Relaxed structures: P63mc BeO(10-10) on Pnma BaCO3(100)

4 cells of BeO(10-10) on 1 of BaCO3(100), with [1-210] along [010]; the film is strained by +2.1% and −1.0% in the plane and −0.1% along its normal. The learned potential PET-MAD placed the film on the substrate, for up to three pairs of terminations. DFT then relaxed up to 6 Å on each side of the interface, with the rest of the substrate held and the rest of the film rigid, and the same atoms of each slab alone.

The interface (12 Ba, 56 Be, 12 C and 92 O atoms), relaxed in r2SCAN+rVV10:
172
Lattice="5.3228 0 0 0 8.9186 0 0 0 48" pbc="T T F"
O 0.221 1.583 7.078
O 2.446 1.579 7.103
C 1.335 2.238 7.059
O 1.337 3.523 7.073
Ba 3.994 3.58 7.925
Ba 1.326 8.274 8.026
O 2.872 6.088 8.894
O 5.106 6.087 8.905
C 3.989 6.724 8.922
O 3.99 8.019 8.913
C 1.332 2.182 10.111
O 0.215 2.82 10.114
O 2.448 2.82 10.119
O 1.331 0.887 10.157
Ba 1.333 5.201 11.036
Ba 3.991 0.742 11.139
O 3.992 5.343 12.09
C 3.992 6.636 12.139
O 2.871 7.284 12.14
O 5.113 7.284 12.14
O 0.21 1.635 13.196
O 2.452 1.635 13.196
C 1.331 2.283 13.197
O 1.331 3.576 13.246
Ba 1.331 8.171 14.21
Ba 3.992 3.711 14.261
O 3.992 8.036 15.226
O 2.871 6.094 15.275
O 5.113 6.094 15.275
C 3.992 6.742 15.275
C 1.331 2.176 16.332
O 0.21 2.825 16.332
O 2.452 2.825 16.332
O 1.331 0.883 16.382
Ba 1.331 5.207 17.346
Ba 3.992 0.748 17.397
O 3.992 5.343 18.361
C 3.992 6.636 18.41
O 2.871 7.284 18.411
O 5.113 7.284 18.411
O 0.21 1.635 19.468
O 2.452 1.635 19.468
C 1.331 2.283 19.468
O 1.331 3.567 19.54
Ba 1.329 8.182 20.48
Ba 3.99 3.695 20.573
O 2.869 6.096 21.351
O 5.109 6.097 21.353
C 3.988 6.726 21.45
O 3.988 8.011 21.611
C 1.326 2.114 22.732
O 0.208 2.763 22.746
O 2.444 2.764 22.745
O 1.326 0.829 22.756
Ba 1.324 5.181 23.574
Ba 3.987 0.704 23.776
O 3.984 5.458 23.813
C 3.984 6.562 24.387
O 2.866 7.179 24.675
O 5.102 7.179 24.676
O 2.668 0.407 26.27
O 5.297 0.407 26.271
O 0.004 4.818 26.314
O 2.638 4.818 26.314
Be 2.669 7.723 26.265
Be 5.297 7.723 26.265
Be 2.651 3.34 26.594
Be 5.314 3.34 26.594
Be 1.321 0.912 26.947
Be 3.982 0.907 27.014
O 1.321 2.631 27.017
O 3.982 2.635 27.021
Be 1.321 5.441 26.99
Be 3.982 5.427 26.981
O 1.321 7.105 26.978
O 3.982 7.094 27.044
O 1.321 0.403 28.58
O 3.982 0.404 28.601
O 1.321 4.862 28.607
O 3.982 4.855 28.604
Be 3.982 7.645 28.584
Be 1.321 7.653 28.562
Be 1.321 3.207 28.656
Be 3.982 3.207 28.661
Be 2.647 0.931 29.356
Be 5.317 0.931 29.356
O 2.65 2.632 29.369
O 5.314 2.632 29.369
Be 2.651 5.428 29.366
Be 5.313 5.428 29.366
O 2.648 7.095 29.362
O 5.317 7.095 29.362
O 2.651 0.404 30.916
O 5.313 0.404 30.916
Be 2.651 3.191 30.918
Be 5.313 3.191 30.918
O 2.651 4.863 30.916
O 5.313 4.863 30.916
Be 2.651 7.65 30.918
Be 5.313 7.65 30.918
Be 1.321 0.961 31.695
Be 3.982 0.961 31.695
O 1.321 2.633 31.697
O 3.982 2.633 31.697
Be 1.321 5.421 31.695
Be 3.982 5.421 31.695
O 1.321 7.093 31.697
O 3.982 7.093 31.697
O 1.321 0.404 33.242
O 3.982 0.404 33.242
Be 1.321 3.191 33.245
Be 3.982 3.191 33.245
O 1.321 4.863 33.242
O 3.982 4.863 33.242
Be 1.321 7.65 33.245
Be 3.982 7.65 33.245
Be 2.651 0.961 34.022
Be 5.313 0.961 34.022
O 2.651 2.633 34.024
O 5.313 2.633 34.024
Be 2.651 5.421 34.022
Be 5.313 5.421 34.022
O 2.651 7.093 34.024
O 5.313 7.093 34.024
O 2.651 0.404 35.569
O 5.313 0.404 35.569
Be 2.651 3.191 35.572
Be 5.313 3.191 35.572
O 2.651 4.863 35.569
O 5.313 4.863 35.569
Be 2.651 7.65 35.572
Be 5.313 7.65 35.572
Be 1.321 0.961 36.349
Be 3.982 0.961 36.349
Be 1.321 5.421 36.349
Be 3.982 5.421 36.349
O 1.321 2.633 36.351
O 3.982 2.633 36.351
O 1.321 7.093 36.351
O 3.982 7.093 36.351
O 1.321 0.401 37.899
O 3.982 0.401 37.899
Be 1.32 3.176 37.907
Be 3.981 3.176 37.907
O 1.321 4.86 37.899
O 3.982 4.86 37.899
Be 1.32 7.636 37.907
Be 3.981 7.636 37.907
Be 2.651 0.976 38.628
Be 5.312 0.976 38.628
Be 2.651 5.435 38.628
Be 5.312 5.435 38.628
O 2.65 2.626 38.659
O 5.311 2.626 38.659
O 2.65 7.086 38.659
O 5.311 7.086 38.659
O 2.65 0.399 40.255
O 5.311 0.399 40.255
Be 2.65 3.171 40.314
Be 5.312 3.171 40.314
O 2.65 4.858 40.255
O 5.311 4.858 40.255
Be 2.65 7.631 40.314
Be 5.312 7.631 40.314
Be 1.319 1.109 40.723
Be 3.98 1.109 40.723
Be 1.319 5.569 40.723
Be 3.98 5.569 40.723
O 1.319 2.598 40.943
O 3.981 2.598 40.943
O 1.319 7.057 40.943
O 3.981 7.057 40.943

The strained slab of P63mc BeO(10-10) alone (56 Be and 56 O atoms), relaxed in r2SCAN+rVV10:
112
Lattice="5.3228 0 0 0 8.9186 0 0 0 28" pbc="T T F"
O 2.649 0.375 6.68
O 5.311 0.375 6.68
O 2.649 4.835 6.68
O 5.311 4.835 6.68
Be 2.649 3.348 6.89
Be 5.311 3.348 6.89
Be 2.649 7.807 6.89
Be 5.311 7.807 6.89
Be 1.319 0.951 7.301
Be 3.98 0.95 7.301
Be 1.319 5.41 7.301
Be 3.98 5.41 7.301
O 1.319 2.641 7.364
O 3.98 2.641 7.364
O 1.319 7.1 7.364
O 3.98 7.1 7.364
O 1.319 0.404 8.97
O 3.98 0.404 8.97
Be 1.319 3.21 8.996
Be 3.981 3.21 8.996
O 1.319 4.863 8.97
O 3.98 4.863 8.969
Be 1.319 7.67 8.996
Be 3.98 7.67 8.996
Be 2.649 0.95 9.721
Be 5.311 0.95 9.721
O 2.65 2.639 9.73
O 5.311 2.639 9.73
Be 2.65 5.409 9.721
Be 5.311 5.409 9.721
O 2.65 7.098 9.73
O 5.311 7.098 9.73
O 2.65 0.409 11.282
O 5.311 0.409 11.282
Be 2.65 3.196 11.285
Be 5.311 3.196 11.285
O 2.65 4.868 11.282
O 5.311 4.868 11.282
Be 2.65 7.655 11.285
Be 5.311 7.655 11.285
Be 1.319 0.967 12.062
Be 3.981 0.967 12.062
O 1.319 2.639 12.064
O 3.981 2.639 12.064
Be 1.319 5.426 12.062
Be 3.981 5.426 12.062
O 1.319 7.098 12.064
O 3.981 7.098 12.064
O 1.319 0.409 13.609
O 3.981 0.409 13.609
Be 1.319 3.196 13.612
Be 3.981 3.196 13.612
O 1.319 4.868 13.609
O 3.981 4.868 13.609
Be 1.319 7.655 13.612
Be 3.981 7.655 13.612
Be 2.65 0.967 14.388
Be 5.311 0.967 14.388
O 2.65 2.639 14.391
O 5.312 2.639 14.391
Be 2.65 5.426 14.388
Be 5.311 5.426 14.388
O 2.65 7.098 14.391
O 5.312 7.098 14.391
O 2.65 0.409 15.936
O 5.311 0.409 15.936
Be 2.65 3.196 15.939
Be 5.311 3.196 15.939
O 2.65 4.868 15.936
O 5.311 4.868 15.936
Be 2.65 7.655 15.939
Be 5.311 7.655 15.939
Be 1.319 0.967 16.715
Be 3.981 0.967 16.715
O 1.319 2.639 16.718
O 3.981 2.639 16.718
Be 1.319 5.426 16.715
Be 3.981 5.426 16.715
O 1.319 7.098 16.718
O 3.981 7.098 16.718
O 1.319 0.406 18.266
O 3.981 0.406 18.266
Be 1.318 3.182 18.273
Be 3.98 3.182 18.273
O 1.319 4.866 18.266
O 3.981 4.866 18.266
Be 1.318 7.641 18.273
Be 3.98 7.641 18.273
Be 2.65 0.981 18.994
Be 5.311 0.981 18.994
O 2.649 2.631 19.026
O 5.31 2.631 19.026
Be 2.65 5.44 18.994
Be 5.311 5.44 18.994
O 2.649 7.091 19.026
O 5.31 7.091 19.026
O 2.648 0.404 20.622
O 5.31 0.404 20.622
O 2.648 4.863 20.622
O 5.31 4.863 20.622
Be 2.649 3.177 20.681
Be 5.31 3.177 20.681
Be 2.649 7.636 20.681
Be 5.31 7.636 20.681
Be 1.318 1.115 21.09
Be 3.979 1.115 21.09
Be 1.318 5.574 21.09
Be 3.979 5.574 21.09
O 1.318 2.603 21.31
O 3.979 2.603 21.31
O 1.318 7.062 21.31
O 3.979 7.062 21.31
